Relaxed structures: I4/mmm ZrH2(101) on P4/mbm Hf3Ge2(100)

8 cells of ZrH2(101) on 3 of Hf3Ge2(100), with [010] along [010]; the film is strained by +1.0% and −2.4% in the plane and +0.6% along its normal. The learned potential PET-MAD placed the film on the substrate, for up to three pairs of terminations. DFT then relaxed up to 6 Å on each side of the interface, with the rest of the substrate held and the rest of the film rigid, and the same atoms of each slab alone.

The interface (24 Ge, 64 H, 36 Hf and 32 Zr atoms), relaxed in r2SCAN+rVV10:
156
Lattice="0 7.0883 0 -11.0524 0 0 0 0 38.4" pbc="T T F"
Ge -7.368 2.689 6.896
Ge -3.684 2.689 6.896
Ge 0 2.689 6.896
Hf -9.211 4.573 7.332
Hf -5.527 4.573 7.332
Hf -1.843 4.573 7.332
Hf -9.212 1.265 8.298
Hf -5.528 1.265 8.298
Hf -1.844 1.265 8.298
Ge -7.368 6.18 8.485
Ge -3.684 6.18 8.485
Ge 0 6.18 8.485
Hf -7.367 3.55 9.55
Hf -3.683 3.55 9.55
Hf 0.001 3.55 9.55
Ge -7.368 0.92 10.416
Ge -3.684 0.92 10.416
Ge 0 0.92 10.416
Hf -9.211 5.891 10.672
Hf -5.527 5.891 10.672
Hf -1.842 5.891 10.672
Hf -9.21 2.339 11.842
Hf -5.526 2.339 11.842
Hf -1.842 2.339 11.842
Ge -7.368 4.47 12.122
Ge -3.684 4.47 12.122
Ge 0 4.47 12.122
Hf -7.368 0 13.047
Hf -3.684 0 13.047
Hf 0 0 13.047
Ge -7.368 2.619 13.973
Ge -3.684 2.619 13.973
Ge 0 2.619 13.973
Hf -9.21 4.749 14.252
Hf -5.526 4.749 14.252
Hf -1.842 4.749 14.252
Hf -9.212 1.22 15.391
Hf -5.506 1.213 15.402
Hf -1.85 1.22 15.374
Ge -7.348 6.16 15.663
Ge -3.679 6.166 15.691
Ge -0.011 6.178 15.651
Hf -7.311 3.551 16.589
Hf -0.044 3.572 16.623
Hf -3.642 3.578 16.655
Ge -7.341 0.922 17.499
Ge -3.633 0.993 17.528
Ge -0.053 0.994 17.484
Hf -9.243 5.869 17.73
Hf -5.466 5.896 17.833
Hf -1.819 5.855 17.831
Hf -9.171 2.427 18.834
Hf -5.538 2.349 18.974
Hf -1.836 2.417 19.18
Ge -7.319 4.425 19.216
Ge -10.99 4.487 19.424
Ge -3.688 4.475 19.54
Hf -7.814 6.966 19.943
Hf -10.971 0.101 19.978
Hf -3.579 0.114 20.041
H -2.264 2.579 21.305
H -7.925 2.367 21.429
H -4.996 0.622 21.526
H -2.524 6.304 21.561
H -5.148 4.309 21.714
H -7.869 6.097 21.738
H -10.726 0.615 21.842
Zr -1.563 4.471 21.845
Zr -4.22 2.533 22.038
H -10.694 4.224 21.965
Zr -7.075 4.172 22.01
Zr -9.839 2.406 22.073
Zr -1.599 0.87 22.335
Zr -6.891 0.83 22.41
Zr -9.796 5.928 22.388
Zr -4.32 5.958 22.467
H -6.1 2.598 22.933
H -0.71 2.631 22.917
H -8.921 4.157 22.898
H -3.341 4.226 22.925
H -8.927 0.741 23.026
H -6.259 6.01 23.033
H -0.739 6.082 22.983
H -3.507 0.787 23.063
H -9.9 2.54 24.276
H -4.358 2.565 24.281
H -7.129 4.283 24.282
H -1.595 4.311 24.252
H -7.16 0.753 24.447
H -1.627 0.788 24.404
H -9.919 6.08 24.418
H -4.398 6.101 24.486
Zr -6.273 2.545 25.048
Zr -0.743 2.572 25.029
Zr -9.022 4.285 25.049
Zr -0.805 6.067 25.044
Zr -9.085 0.773 25.078
Zr -3.556 0.806 25.073
Zr -3.49 4.3 25.055
Zr -6.341 6.055 25.097
H -11.03 0.772 25.782
H -5.496 0.761 25.797
H -8.22 2.529 25.769
H -2.687 2.547 25.769
H -10.985 4.328 25.76
H -5.452 4.309 25.771
H -8.271 6.081 25.792
H -2.729 6.101 25.791
H -9.267 0.778 27.153
H -3.741 0.778 27.153
H -6.504 2.55 27.153
H -0.978 2.55 27.153
H -9.267 4.322 27.153
H -3.741 4.322 27.153
H -6.504 6.095 27.153
H -0.978 6.095 27.153
Zr -5.678 0.778 27.847
Zr -0.152 0.778 27.847
Zr -8.441 2.55 27.847
Zr -2.915 2.55 27.847
Zr -5.678 4.322 27.847
Zr -0.152 4.322 27.847
Zr -8.441 6.094 27.847
Zr -2.915 6.094 27.847
H -7.627 0.778 28.614
H -2.101 0.778 28.614
H -10.39 2.55 28.614
H -4.864 2.55 28.614
H -7.627 4.322 28.614
H -2.101 4.322 28.614
H -10.39 6.094 28.614
H -4.864 6.094 28.614
H -5.943 0.777 29.984
H -0.417 0.777 29.984
H -8.706 2.549 29.984
H -3.18 2.549 29.984
H -5.943 4.321 29.984
H -0.417 4.321 29.984
H -8.706 6.093 29.984
H -3.18 6.093 29.984
Zr -7.894 0.774 30.645
Zr -2.368 0.774 30.645
Zr -10.657 2.547 30.645
Zr -5.131 2.547 30.645
Zr -7.894 4.319 30.645
Zr -2.368 4.319 30.645
Zr -10.657 6.091 30.645
Zr -5.131 6.091 30.645
H -9.784 0.779 31.525
H -4.257 0.779 31.525
H -7.021 2.551 31.525
H -1.494 2.551 31.525
H -9.784 4.323 31.525
H -4.257 4.323 31.525
H -7.021 6.095 31.525
H -1.494 6.095 31.525

The strained slab of I4/mmm ZrH2(101) alone (64 H and 32 Zr atoms), relaxed in r2SCAN+rVV10:
96
Lattice="0 7.0883 0 -11.0524 0 0 0 0 24" pbc="T T F"
H -10.326 0.821 6.962
H -4.8 0.821 6.963
H -7.563 2.593 6.962
H -2.037 2.593 6.962
H -10.326 4.365 6.962
H -4.8 4.365 6.962
H -7.563 6.138 6.962
H -2.037 6.138 6.963
Zr -6.694 0.821 7.843
Zr -1.167 0.821 7.843
Zr -9.456 2.593 7.843
Zr -3.93 2.593 7.843
Zr -6.693 4.365 7.843
Zr -1.167 4.365 7.843
Zr -9.457 6.138 7.843
Zr -3.93 6.138 7.843
H -8.646 0.821 8.482
H -3.119 0.821 8.482
H -5.882 2.593 8.482
H -0.356 2.593 8.482
H -8.646 4.365 8.482
H -3.119 4.365 8.482
H -5.883 6.138 8.482
H -0.356 6.138 8.482
H -6.97 0.821 9.851
H -1.444 0.821 9.851
H -9.733 2.593 9.851
H -4.207 2.593 9.851
H -6.97 4.365 9.851
H -1.444 4.365 9.851
H -9.733 6.137 9.851
H -4.207 6.137 9.851
Zr -8.938 0.821 10.603
Zr -3.412 0.821 10.603
Zr -6.176 2.593 10.603
Zr -0.649 2.593 10.603
Zr -8.938 4.365 10.603
Zr -3.412 4.365 10.603
Zr -6.175 6.137 10.603
Zr -0.649 6.137 10.603
H -10.888 0.821 11.314
H -5.362 0.821 11.314
H -8.125 2.593 11.314
H -2.599 2.593 11.314
H -10.888 4.365 11.314
H -5.362 4.365 11.314
H -8.125 6.137 11.314
H -2.598 6.137 11.314
H -9.223 0.82 12.671
H -3.696 0.82 12.671
H -6.459 2.592 12.671
H -0.933 2.592 12.671
H -9.223 4.364 12.671
H -3.696 4.364 12.671
H -6.459 6.136 12.671
H -0.933 6.136 12.671
Zr -5.633 0.82 13.364
Zr -0.107 0.82 13.364
Zr -8.396 2.592 13.364
Zr -2.87 2.592 13.364
Zr -5.633 4.364 13.364
Zr -0.107 4.364 13.364
Zr -8.396 6.136 13.364
Zr -2.87 6.136 13.364
H -7.583 0.82 14.131
H -2.057 0.82 14.131
H -10.346 2.592 14.131
H -4.82 2.592 14.131
H -7.583 4.364 14.131
H -2.057 4.364 14.131
H -10.346 6.136 14.131
H -4.82 6.136 14.131
H -5.899 0.819 15.502
H -0.373 0.819 15.502
H -8.662 2.591 15.502
H -3.136 2.591 15.502
H -5.899 4.363 15.502
H -0.373 4.363 15.502
H -8.662 6.135 15.502
H -3.136 6.135 15.502
Zr -7.849 0.816 16.163
Zr -2.323 0.816 16.163
Zr -10.612 2.588 16.163
Zr -5.086 2.588 16.163
Zr -7.849 4.361 16.163
Zr -2.323 4.361 16.163
Zr -10.612 6.133 16.163
Zr -5.086 6.133 16.163
H -9.739 0.821 17.043
H -4.213 0.821 17.043
H -6.976 2.593 17.043
H -1.45 2.593 17.043
H -9.739 4.365 17.043
H -4.213 4.365 17.043
H -6.976 6.137 17.043
H -1.45 6.137 17.043

The interface (24 Ge, 64 H, 36 Hf and 32 Zr atoms), relaxed in r2SCAN+rVV10:
156
Lattice="0 7.0883 0 -11.0524 0 0 0 0 38.4" pbc="T T F"
Hf -7.37 0.029 6.865
Hf -3.686 0.029 6.865
Hf -0.002 0.029 6.865
Ge -7.371 2.677 7.625
Ge -3.687 2.677 7.625
Ge -0.003 2.677 7.625
Hf -9.213 4.726 7.968
Hf -5.529 4.726 7.968
Hf -1.845 4.726 7.968
Hf -9.212 1.21 9.074
Hf -5.528 1.21 9.074
Hf -1.844 1.21 9.074
Ge -7.368 6.151 9.386
Ge -3.684 6.151 9.386
Ge 0 6.151 9.386
Hf -7.369 3.542 10.305
Hf -3.685 3.542 10.305
Hf -0.001 3.542 10.305
Ge -7.368 0.924 11.227
Ge -3.683 0.924 11.227
Ge 0.001 0.924 11.227
Hf -9.211 5.89 11.515
Hf -5.527 5.89 11.515
Hf -1.843 5.89 11.515
Hf -9.21 2.339 12.64
Hf -5.526 2.339 12.64
Hf -1.842 2.339 12.64
Ge -7.368 4.47 12.92
Ge -3.684 4.47 12.92
Ge 0 4.47 12.92
Hf -7.368 0 13.845
Hf -3.684 0 13.845
Hf 0 0 13.845
Ge -7.368 2.619 14.77
Ge -3.684 2.619 14.77
Ge 0 2.619 14.77
Hf -9.2 4.752 15.053
Hf -5.514 4.759 15.057
Hf -1.863 4.758 15.053
Hf -9.196 1.194 16.199
Hf -5.51 1.209 16.193
Hf -1.869 1.191 16.202
Ge -0.011 6.166 16.425
Ge -7.337 6.174 16.481
Ge -3.698 6.177 16.524
Hf -0.012 3.507 17.289
Hf -7.332 3.558 17.406
Hf -3.696 3.56 17.433
Ge -7.326 0.918 18.345
Ge -0.024 0.847 18.355
Ge -3.703 0.949 18.394
Hf -9.196 5.915 18.509
Hf -1.832 5.876 18.624
Hf -5.518 5.909 18.758
Hf -9.249 2.304 19.583
Hf -1.747 2.428 19.63
Hf -5.585 2.49 19.705
Ge -10.952 4.387 19.71
Ge -7.528 4.444 20.065
Ge -3.643 4.423 20.111
H -9.188 1.244 21.397
H -3.779 1.161 21.522
H -1.004 6.396 21.451
H -6.361 6.524 21.494
H -6.346 2.774 21.646
H -1.122 2.813 21.566
H -9.242 4.669 21.992
Zr -0.088 1.053 22.131
Zr -8.322 6.442 22.075
Zr -5.638 4.697 22.198
Zr -2.899 6.451 22.153
Zr -0.123 4.64 22.255
Zr -5.576 1.079 22.433
Zr -2.968 2.846 22.395
Zr -8.278 2.959 22.39
H -3.754 4.688 22.547
H -10.269 6.433 22.902
H -7.56 1.083 23.017
H -2.006 1.066 22.987
H -10.303 2.846 22.99
H -7.498 4.744 23.048
H -2.008 4.661 23.012
H -4.774 6.415 23.029
H -4.864 2.89 23.1
H -0.199 1.099 24.281
H -8.491 6.414 24.273
H -2.958 6.388 24.308
H -8.52 2.875 24.449
H -0.19 4.647 24.4
H -5.72 4.666 24.369
H -5.748 1.105 24.462
H -2.977 2.889 24.458
Zr -7.673 1.091 25.115
Zr -2.121 1.081 25.078
Zr -10.442 2.867 25.094
Zr -4.907 2.889 25.139
Zr -7.647 4.67 25.102
Zr -2.089 4.653 25.122
Zr -10.398 6.425 25.059
Zr -4.858 6.418 25.125
H -9.622 1.101 25.811
H -4.064 1.111 25.829
H -6.862 2.876 25.83
H -1.325 2.854 25.822
H -9.606 4.648 25.805
H -4.054 4.646 25.805
H -6.827 6.425 25.809
H -1.29 6.425 25.804
H -7.894 1.102 27.189
H -2.367 1.102 27.189
H -10.657 2.874 27.189
H -5.13 2.874 27.189
H -7.894 4.646 27.189
H -2.367 4.646 27.189
H -10.657 6.418 27.189
H -5.13 6.418 27.189
Zr -9.831 1.101 27.882
Zr -4.304 1.101 27.882
Zr -7.068 2.873 27.882
Zr -1.541 2.873 27.882
Zr -9.831 4.645 27.882
Zr -4.304 4.645 27.882
Zr -7.068 6.417 27.882
Zr -1.541 6.417 27.882
H -6.254 1.101 28.649
H -0.728 1.101 28.649
H -9.017 2.873 28.649
H -3.491 2.873 28.649
H -6.254 4.646 28.649
H -0.728 4.646 28.649
H -9.017 6.418 28.649
H -3.491 6.418 28.649
H -10.096 1.101 30.02
H -4.57 1.101 30.02
H -7.333 2.873 30.02
H -1.807 2.873 30.02
H -10.096 4.645 30.02
H -4.57 4.645 30.02
H -7.333 6.417 30.02
H -1.807 6.417 30.02
Zr -6.52 1.098 30.681
Zr -0.994 1.098 30.681
Zr -9.283 2.87 30.681
Zr -3.757 2.87 30.681
Zr -6.52 4.642 30.681
Zr -0.994 4.642 30.681
Zr -9.283 6.414 30.681
Zr -3.757 6.414 30.681
H -8.41 1.103 31.561
H -2.884 1.103 31.561
H -5.647 2.875 31.561
H -0.121 2.875 31.561
H -8.41 4.647 31.561
H -2.884 4.647 31.561
H -5.647 6.419 31.561
H -0.121 6.419 31.561
